Relaxed structures from a DFT study of Cd on Rh's site in Rh (Fm-3m)

They can include metastable forms and reference structures, such as a clean host or a free molecule. Learned potentials proposed many of the starting structures, and made any amorphous part.

A periodic cell (CdRh215), relaxed in r2SCAN:
216
Lattice="0 11.4064 11.4064 11.4064 0 11.4064 11.4064 11.4064 0" pbc="T T T"
Cd 0 0 0
Rh 1.938 1.938 0
Rh 3.815 3.815 0
Rh 5.703 5.703 0
Rh 7.591 7.591 0
Rh 9.469 9.469 0
Rh 1.938 0 1.938
Rh 0 1.938 1.938
Rh 3.807 1.905 1.905
Rh 1.905 3.807 1.905
Rh 5.706 3.803 1.903
Rh 3.803 5.706 1.903
Rh 7.603 5.7 1.903
Rh 5.7 7.603 1.903
Rh 9.502 7.599 1.905
Rh 7.599 9.502 1.905
Rh 11.406 9.469 1.938
Rh 9.469 11.406 1.938
Rh 3.815 0 3.815
Rh 1.905 1.905 3.807
Rh 5.706 1.903 3.803
Rh 0 3.815 3.815
Rh 3.803 3.803 3.803
Rh 7.604 3.802 3.802
Rh 1.903 5.706 3.803
Rh 5.703 5.703 3.803
Rh 9.504 5.7 3.803
Rh 3.802 7.604 3.802
Rh 7.604 7.604 3.803
Rh 11.406 7.591 3.815
Rh 5.7 9.504 3.803
Rh 9.502 9.502 3.807
Rh 13.311 9.502 3.807
Rh 7.591 11.406 3.815
Rh 11.406 11.406 3.791
Rh 9.502 13.311 3.807
Rh 5.703 0 5.703
Rh 3.803 1.903 5.706
Rh 7.603 1.903 5.7
Rh 1.903 3.803 5.706
Rh 5.703 3.803 5.703
Rh 9.504 3.803 5.7
Rh 0 5.703 5.703
Rh 3.803 5.703 5.703
Rh 7.603 5.703 5.703
Rh 11.406 5.703 5.703
Rh 1.903 7.603 5.7
Rh 5.703 7.603 5.703
Rh 9.504 7.603 5.706
Rh 13.309 7.603 5.706
Rh 3.803 9.504 5.7
Rh 7.603 9.504 5.706
Rh 11.406 9.505 5.704
Rh 15.209 9.504 5.706
Rh 5.703 11.406 5.703
Rh 9.505 11.406 5.704
Rh 13.307 11.406 5.704
Rh 7.603 13.309 5.706
Rh 11.406 13.307 5.704
Rh 9.504 15.209 5.706
Rh 7.591 0 7.591
Rh 5.7 1.903 7.603
Rh 9.502 1.905 7.599
Rh 3.802 3.802 7.604
Rh 7.604 3.803 7.604
Rh 11.406 3.815 7.591
Rh 1.903 5.7 7.603
Rh 5.703 5.703 7.603
Rh 9.504 5.706 7.603
Rh 13.309 5.706 7.603
Rh 0 7.591 7.591
Rh 3.803 7.604 7.604
Rh 7.604 7.604 7.604
Rh 11.406 7.606 7.606
Rh 15.209 7.604 7.604
Rh 1.905 9.502 7.599
Rh 5.706 9.504 7.603
Rh 9.506 9.506 7.605
Rh 13.307 9.506 7.605
Rh 17.107 9.504 7.603
Rh 3.815 11.406 7.591
Rh 7.606 11.406 7.606
Rh 11.406 11.406 7.606
Rh 15.207 11.406 7.606
Rh 5.706 13.309 7.603
Rh 9.506 13.307 7.605
Rh 13.307 13.307 7.605
Rh 7.604 15.209 7.604
Rh 11.406 15.207 7.606
Rh 9.504 17.107 7.603
Rh 9.469 0 9.469
Rh 7.599 1.905 9.502
Rh 11.406 1.938 9.469
Rh 5.7 3.803 9.504
Rh 9.502 3.807 9.502
Rh 13.311 3.807 9.502
Rh 3.803 5.7 9.504
Rh 7.603 5.706 9.504
Rh 11.406 5.704 9.505
Rh 15.209 5.706 9.504
Rh 1.905 7.599 9.502
Rh 5.706 7.603 9.504
Rh 9.506 7.605 9.506
Rh 13.307 7.605 9.506
Rh 17.107 7.603 9.504
Rh 0 9.469 9.469
Rh 3.807 9.502 9.502
Rh 7.605 9.506 9.506
Rh 11.406 9.506 9.506
Rh 15.208 9.506 9.506
Rh 19.006 9.502 9.502
Rh 1.938 11.406 9.469
Rh 5.704 11.406 9.505
Rh 9.506 11.406 9.506
Rh 13.307 11.406 9.506
Rh 17.109 11.406 9.505
Rh 3.807 13.311 9.502
Rh 7.605 13.307 9.506
Rh 11.406 13.307 9.506
Rh 15.208 13.307 9.506
Rh 5.706 15.209 9.504
Rh 9.506 15.208 9.506
Rh 13.307 15.208 9.506
Rh 7.603 17.107 9.504
Rh 11.406 17.109 9.505
Rh 9.502 19.006 9.502
Rh 9.469 1.938 11.406
Rh 7.591 3.815 11.406
Rh 11.406 3.791 11.406
Rh 5.703 5.703 11.406
Rh 9.505 5.704 11.406
Rh 13.307 5.704 11.406
Rh 3.815 7.591 11.406
Rh 7.606 7.606 11.406
Rh 11.406 7.606 11.406
Rh 15.207 7.606 11.406
Rh 1.938 9.469 11.406
Rh 5.704 9.505 11.406
Rh 9.506 9.506 11.406
Rh 13.307 9.506 11.406
Rh 17.109 9.505 11.406
Rh 3.791 11.406 11.406
Rh 7.606 11.406 11.406
Rh 11.406 11.406 11.406
Rh 15.207 11.406 11.406
Rh 19.022 11.406 11.406
Rh 5.704 13.307 11.406
Rh 9.506 13.307 11.406
Rh 13.307 13.307 11.406
Rh 17.109 13.307 11.406
Rh 7.606 15.207 11.406
Rh 11.406 15.207 11.406
Rh 15.207 15.207 11.406
Rh 9.505 17.109 11.406
Rh 13.307 17.109 11.406
Rh 11.406 19.022 11.406
Rh 9.502 3.807 13.311
Rh 7.603 5.706 13.309
Rh 11.406 5.704 13.307
Rh 5.706 7.603 13.309
Rh 9.506 7.605 13.307
Rh 13.307 7.605 13.307
Rh 3.807 9.502 13.311
Rh 7.605 9.506 13.307
Rh 11.406 9.506 13.307
Rh 15.208 9.506 13.307
Rh 5.704 11.406 13.307
Rh 9.506 11.406 13.307
Rh 13.307 11.406 13.307
Rh 17.109 11.406 13.307
Rh 7.605 13.307 13.307
Rh 11.406 13.307 13.307
Rh 15.208 13.307 13.307
Rh 19.006 13.311 13.311
Rh 9.506 15.208 13.307
Rh 13.307 15.208 13.307
Rh 17.107 15.209 13.309
Rh 11.406 17.109 13.307
Rh 15.209 17.107 13.309
Rh 13.311 19.006 13.311
Rh 9.504 5.706 15.209
Rh 7.604 7.604 15.209
Rh 11.406 7.606 15.207
Rh 5.706 9.504 15.209
Rh 9.506 9.506 15.208
Rh 13.307 9.506 15.208
Rh 7.606 11.406 15.207
Rh 11.406 11.406 15.207
Rh 15.207 11.406 15.207
Rh 9.506 13.307 15.208
Rh 13.307 13.307 15.208
Rh 17.107 13.309 15.209
Rh 11.406 15.207 15.207
Rh 15.209 15.209 15.209
Rh 19.01 15.209 15.209
Rh 13.309 17.107 15.209
Rh 17.11 17.11 15.21
Rh 15.209 19.01 15.209
Rh 9.504 7.603 17.107
Rh 7.603 9.504 17.107
Rh 11.406 9.505 17.109
Rh 9.505 11.406 17.109
Rh 13.307 11.406 17.109
Rh 11.406 13.307 17.109
Rh 15.209 13.309 17.107
Rh 13.309 15.209 17.107
Rh 17.11 15.21 17.11
Rh 15.21 17.11 17.11
Rh 19.01 17.11 17.11
Rh 17.11 19.01 17.11
Rh 9.502 9.502 19.006
Rh 11.406 11.406 19.022
Rh 13.311 13.311 19.006
Rh 15.209 15.209 19.01
Rh 17.11 17.11 19.01
Rh 19.01 19.01 19.01
